Relaxed crystal structures

CaTi4O6 (Cmcm), relaxed in r2SCAN:
{"group": "Cmcm", "cell": {"a": 3.031, "b": 9.876, "c": 15.055}, "sites": [["Ca", "4c", 0, 0.155, 0.25], ["Ti", "8f", 0, 0.1003, 0.6279], ["Ti", "8f", 0, 0.3492, 0.5388], ["O", "4a", 0, 0, 0], ["O", "4c", 0, 0.8341, 0.25], ["O", "8f", 0, 0.2648, 0.096], ["O", "8f", 0, 0.4628, 0.6539]]}

SrLa4O6 (Cmcm), relaxed in r2SCAN:
{"group": "Cmcm", "cell": {"a": 3.581, "b": 11.967, "c": 17.756}, "sites": [["Sr", "4c", 0, 0.1594, 0.25], ["La", "8f", 0, 0.0976, 0.6378], ["La", "8f", 0, 0.3612, 0.5448], ["O", "4a", 0, 0, 0], ["O", "4c", 0, 0.8029, 0.25], ["O", "8f", 0, 0.2718, 0.0932], ["O", "8f", 0, 0.4596, 0.6618]]}

CaLa4O6 (C2/m), relaxed in r2SCAN:
{"group": "C2/m", "cell": {"a": 6.186, "b": 10.84, "c": 6.146, "beta": 108.12}, "sites": [["Ca", "2c", 0, 0, 0.5], ["La", "4g", 0, 0.1635, 0], ["La", "4h", 0, 0.6581, 0.5], ["O", "4i", 0.2218, 0, 0.2635], ["O", "8j", 0.2726, 0.3239, 0.2709]]}

La5O6 (C2/m), relaxed in r2SCAN:
{"group": "C2/m", "cell": {"a": 6.285, "b": 10.852, "c": 6.257, "beta": 109.25}, "sites": [["La", "2c", 0, 0, 0.5], ["La", "4g", 0, 0.1675, 0], ["La", "4h", 0, 0.6601, 0.5], ["O", "4i", 0.2306, 0, 0.2508], ["O", "8j", 0.2662, 0.3222, 0.2624]]}

YSc4O6 (Cmcm), relaxed in r2SCAN:
{"group": "Cmcm", "cell": {"a": 3.123, "b": 10.335, "c": 15.655}, "sites": [["Y", "4c", 0, 0.1562, 0.25], ["Sc", "8f", 0, 0.0964, 0.6302], ["Sc", "8f", 0, 0.3582, 0.541], ["O", "4a", 0, 0, 0], ["O", "4c", 0, 0.8126, 0.25], ["O", "8f", 0, 0.2689, 0.0923], ["O", "8f", 0, 0.4551, 0.6627]]}

LaSc4O6 (Cmcm), relaxed in r2SCAN:
{"group": "Cmcm", "cell": {"a": 3.184, "b": 10.465, "c": 15.912}, "sites": [["La", "4c", 0, 0.1581, 0.25], ["Sc", "8f", 0, 0.0968, 0.6277], ["Sc", "8f", 0, 0.3574, 0.5404], ["O", "4a", 0, 0, 0], ["O", "4c", 0, 0.8319, 0.25], ["O", "8f", 0, 0.2693, 0.0904], ["O", "8f", 0, 0.4629, 0.6551]]}

CaSc4O6 (C2/m), relaxed in r2SCAN:
{"group": "C2/m", "cell": {"a": 10.333, "b": 3.114, "c": 15.815, "beta": 92.76}, "sites": [["Ca", "4i", 0.6008, 0, 0.3397], ["Sc", "4i", 0.3626, 0, 0.0398], ["Sc", "4i", 0.1011, 0, 0.1275], ["Sc", "4i", 0.8444, 0, 0.2221], ["Sc", "4i", 0.8635, 0, 0.4541], ["O", "2a", 0, 0, 0], ["O", "2d", 0, 0.5, 0.5], ["O", "4i", 0.7381, 0, 0.0907], ["O", "4i", 0.4651, 0, 0.1687], ["O", "4i", 0.2086, 0, 0.2435], ["O", "4i", 0.9375, 0, 0.3353], ["O", "4i", 0.2266, 0, 0.4276]]}

EuSc4O6 (Cmcm), relaxed in r2SCAN:
{"group": "Cmcm", "cell": {"a": 3.157, "b": 10.433, "c": 15.955}, "sites": [["Eu", "4c", 0, 0.1554, 0.25], ["Sc", "8f", 0, 0.0983, 0.632], ["Sc", "8f", 0, 0.3621, 0.5426], ["O", "4a", 0, 0, 0], ["O", "4c", 0, 0.8296, 0.25], ["O", "8f", 0, 0.2723, 0.0858], ["O", "8f", 0, 0.4645, 0.6547]]}

YbSc4O6 (Cmcm), relaxed in PBEsol:
{"group": "Cmcm", "cell": {"a": 3.1, "b": 10.281, "c": 15.632}, "sites": [["Yb", "4c", 0, 0.1546, 0.25], ["Sc", "8f", 0, 0.0979, 0.6335], ["Sc", "8f", 0, 0.3623, 0.5433], ["O", "4a", 0, 0, 0], ["O", "4c", 0, 0.8155, 0.25], ["O", "8f", 0, 0.2715, 0.0874], ["O", "8f", 0, 0.4607, 0.6609]]}

KMo4O6 (P4/mbm), relaxed in PBEsol:
{"group": "P4/mbm", "cell": {"a": 9.582, "c": 2.868}, "sites": [["K", "2b", 0, 0, 0.5], ["Mo", "4g", 0.6007, 0.1007, 0], ["Mo", "4h", 0.1415, 0.6415, 0.5], ["O", "4h", 0.2937, 0.7937, 0.5], ["O", "8i", 0.0465, 0.7579, 0]]}

BaCe4O6 (Cmcm), relaxed in r2SCAN:
{"group": "Cmcm", "cell": {"a": 3.564, "b": 11.822, "c": 17.711}, "sites": [["Ba", "4c", 0, 0.1591, 0.25], ["Ce", "8f", 0, 0.0979, 0.6331], ["Ce", "8f", 0, 0.362, 0.5432], ["O", "4a", 0, 0, 0], ["O", "4c", 0, 0.8232, 0.25], ["O", "8f", 0, 0.2696, 0.0915], ["O", "8f", 0, 0.4635, 0.6556]]}

BaCe4O6 (Cmcm), relaxed in PBEsol:
{"group": "Cmcm", "cell": {"a": 3.486, "b": 11.567, "c": 17.274}, "sites": [["Ba", "4c", 0, 0.1619, 0.25], ["Ce", "8f", 0, 0.0959, 0.6298], ["Ce", "8f", 0, 0.3632, 0.5426], ["O", "4a", 0, 0, 0], ["O", "4c", 0, 0.8314, 0.25], ["O", "8f", 0, 0.2678, 0.0914], ["O", "8f", 0, 0.4629, 0.6571]]}
